Relaxed crystal structures

VW4C5 (R-3m), relaxed in r2SCAN:
{"group": "R-3m", "cell": {"a": 2.939, "c": 40.356}, "sites": [["V", "3a", 0, 0, 0], ["W", "6c", 0, 0, 0.2702], ["W", "6c", 0, 0, 0.2008], ["C", "6c", 0, 0, 0.3637], ["C", "6c", 0, 0, 0.4315], ["C", "3b", 0, 0, 0.5]]}

WC (P63/mmc), no spin, relaxed in r2SCAN:
{"group": "P6_3/mmc", "cell": {"a": 2.922, "c": 16.792}, "sites": [["W", "2c", "1/3", "2/3", 0.25], ["W", "4f", "1/3", "2/3", 0.0819], ["C", "2a", 0, 0, 0], ["C", "4e", 0, 0, 0.1662]]}

WC (R-3m), relaxed in r2SCAN:
{"group": "R-3m", "cell": {"a": 2.916, "c": 76.322}, "sites": [["W", "3a", 0, 0, 0], ["W", "6c", 0, 0, 0.0373], ["W", "6c", 0, 0, 0.0745], ["W", "6c", 0, 0, 0.1117], ["W", "6c", 0, 0, 0.1487], ["C", "6c", 0, 0, 0.3523], ["C", "6c", 0, 0, 0.3892], ["C", "6c", 0, 0, 0.4264], ["C", "6c", 0, 0, 0.4634], ["C", "3b", 0, 0, 0.5]]}

W8B2C7 (R-3m), relaxed in r2SCAN:
{"group": "R-3m", "cell": {"a": 2.917, "c": 70.806}, "sites": [["W", "6c", 0, 0, 0.3061], ["W", "6c", 0, 0, 0.266], ["W", "6c", 0, 0, 0.2259], ["W", "6c", 0, 0, 0.1861], ["B", "6c", 0, 0, 0.3376], ["C", "6c", 0, 0, 0.3806], ["C", "6c", 0, 0, 0.4206], ["C", "6c", 0, 0, 0.4606], ["C", "3b", 0, 0, 0.5]]}

W8B6C5 (R-3m), relaxed in r2SCAN:
{"group": "R-3m", "cell": {"a": 2.921, "c": 76.903}, "sites": [["W", "6c", 0, 0, 0.3584], ["W", "6c", 0, 0, 0.3953], ["W", "6c", 0, 0, 0.2212], ["W", "6c", 0, 0, 0.1845], ["B", "6c", 0, 0, 0.3294], ["B", "6c", 0, 0, 0.2503], ["B", "6c", 0, 0, 0.4243], ["C", "6c", 0, 0, 0.2898], ["C", "6c", 0, 0, 0.4637], ["C", "3b", 0, 0, 0.5]]}

W4B2C3 (R-3m), relaxed in r2SCAN:
{"group": "R-3m", "cell": {"a": 2.936, "c": 72.263}, "sites": [["W", "6c", 0, 0, 0.3599], ["W", "6c", 0, 0, 0.3991], ["W", "6c", 0, 0, 0.4383], ["W", "6c", 0, 0, 0.4772], ["B", "6c", 0, 0, 0.3291], ["B", "6c", 0, 0, 0.1677], ["C", "6c", 0, 0, 0.2871], ["C", "6c", 0, 0, 0.2479], ["C", "6c", 0, 0, 0.209]]}

WC (P-6m2), no spin, relaxed in r2SCAN:
{"group": "P-6m2", "cell": {"a": 2.912, "c": 2.836}, "sites": [["W", "1a", 0, 0, 0], ["C", "1d", "1/3", "2/3", 0.5]]}
